Relaxed structures: P42/mnm TiO2(110) on P42/mnm MgH2(110)

1 cell of TiO2(110) on 1 of MgH2(110), with [001] along [001]; the film is strained by +1.0% and −2.6% in the plane and −0.1% along its normal. The learned potential PET-MAD placed the film on the substrate, for up to three pairs of terminations. DFT then relaxed up to 6 Å on each side of the interface, with the rest of the substrate held and the rest of the film rigid, and the same atoms of each slab alone.

The interface (24 H, 12 Mg, 24 O and 12 Ti atoms), relaxed in r2SCAN+rVV10:
72
Lattice="2.9877 0 0 0 6.3181 0 0 0 51.2" pbc="T T F"
H 0.012 6.309 6.711
Mg 1.504 6.31 7.808
H 1.497 1.965 7.943
H 1.497 4.335 7.922
Mg 0.005 3.152 8.169
H 0.001 6.309 9.225
H 0.001 3.158 10.011
Mg 0.002 6.312 11.14
H 1.495 1.239 11.208
Mg 1.494 3.153 11.247
H 1.495 5.068 11.214
H 0 3.159 12.424
H 0 0 13.117
Mg 1.494 0 14.35
H 1.494 1.926 14.35
Mg 0 3.159 14.35
H 1.494 4.392 14.35
H 0 0 15.583
H 0 3.159 16.276
Mg 0 0 17.509
H 1.494 1.233 17.509
Mg 1.494 3.159 17.509
H 1.494 5.085 17.509
H 0 3.159 18.742
H 0 0 19.434
Mg 1.495 0.002 20.668
H 1.495 1.928 20.675
Mg 0.001 3.161 20.678
H 1.495 4.394 20.673
H 0.002 0.004 21.888
H 0.001 3.164 22.62
Mg 0.004 0.007 23.801
H 1.497 1.259 23.773
Mg 1.494 3.166 23.843
H 1.497 5.073 23.777
H 2.985 3.167 25.154
O 0.008 0.011 25.803
Ti 1.538 0.011 26.959
O 1.488 1.955 26.963
O 1.488 4.385 26.963
Ti 0.002 3.17 27.117
O 2.972 0.011 28.326
O 2.977 3.17 29.001
Ti 2.987 0.008 30.23
O 1.481 1.258 30.278
Ti 1.509 3.167 30.319
O 1.481 5.082 30.277
O 2.978 3.171 31.544
O 2.978 0.011 32.24
Ti 1.485 0.011 33.512
O 1.484 1.937 33.512
Ti 2.978 3.17 33.512
O 1.485 4.403 33.513
O 2.978 0.012 34.784
O 2.978 3.17 35.48
Ti 2.978 0.011 36.752
O 1.485 1.244 36.753
Ti 1.485 3.17 36.752
O 1.484 5.096 36.752
O 2.978 3.171 38.024
O 2.978 0.011 38.72
Ti 1.483 0.008 39.88
O 1.484 1.906 40.024
O 1.485 4.431 40.021
Ti 2.979 3.168 40.141
O 2.979 0.008 41.249
O 2.978 3.176 41.98
Ti 2.981 0.012 43.03
O 1.493 1.201 43.364
O 1.491 5.14 43.377
Ti 1.508 3.172 43.48
O 0.004 3.168 44.529

The slab of P42/mnm MgH2(110) alone (24 H and 12 Mg atoms), relaxed in r2SCAN+rVV10:
36
Lattice="2.9877 0 0 0 6.3181 0 0 0 32" pbc="T T F"
H 0.012 6.309 6.781
Mg 1.504 6.31 7.878
H 1.497 1.965 8.012
H 1.497 4.335 7.992
Mg 0.005 3.152 8.239
H 0.001 6.309 9.295
H 0.001 3.158 10.082
Mg 0.002 6.312 11.21
H 1.495 1.239 11.278
Mg 1.494 3.153 11.317
H 1.495 5.068 11.284
H 0 3.159 12.494
H 0 0 13.187
Mg 1.494 0 14.42
H 1.494 1.926 14.42
Mg 0 3.159 14.42
H 1.494 4.392 14.42
H 0 0 15.653
H 0 3.159 16.346
Mg 0 0 17.579
H 1.494 1.233 17.579
Mg 1.494 3.159 17.579
H 1.494 5.085 17.579
H 0 3.159 18.812
H 0 0 19.505
H 1.496 1.909 20.718
H 1.496 4.4 20.711
Mg 1.493 6.314 20.68
Mg 0.004 3.157 20.788
H 2.986 0.003 21.916
H 0.006 3.174 22.704
Mg 0.006 0.011 23.76
H 1.498 1.199 23.989
H 1.498 5.142 24.003
Mg 1.5 3.169 24.118
H 0.005 3.159 25.219

The strained slab of P42/mnm TiO2(110) alone (24 O and 12 Ti atoms), relaxed in r2SCAN+rVV10:
36
Lattice="2.9877 0 0 0 6.3181 0 0 0 32" pbc="T T F"
O 0.018 0.015 6.607
Ti 1.512 0.018 7.655
O 1.512 1.988 7.75
O 1.512 4.364 7.755
Ti 0.017 3.176 8.087
O 0.018 0.019 9.161
O 0.018 3.173 9.873
Ti 0.017 0.016 11
O 1.511 1.278 11.122
O 1.511 5.072 11.12
Ti 1.51 3.175 11.244
O 0.017 3.176 12.411
O 0.017 0.015 13.108
Ti 1.511 0.016 14.379
O 1.51 1.942 14.379
Ti 0.017 3.175 14.379
O 1.511 4.408 14.38
O 0.017 0.017 15.651
O 0.017 3.174 16.348
Ti 0.017 0.016 17.619
O 1.511 1.249 17.62
Ti 1.511 3.175 17.619
O 1.51 5.101 17.619
O 0.017 3.176 18.891
O 0.017 0.015 19.587
Ti 1.509 0.013 20.747
O 1.511 1.91 20.89
O 1.511 4.436 20.888
Ti 0.018 3.172 21.008
O 0.017 0.012 22.116
O 0.016 3.18 22.847
Ti 0.02 0.016 23.897
O 1.519 1.206 24.231
O 1.518 5.144 24.244
Ti 1.534 3.177 24.347
O 0.03 3.172 25.396
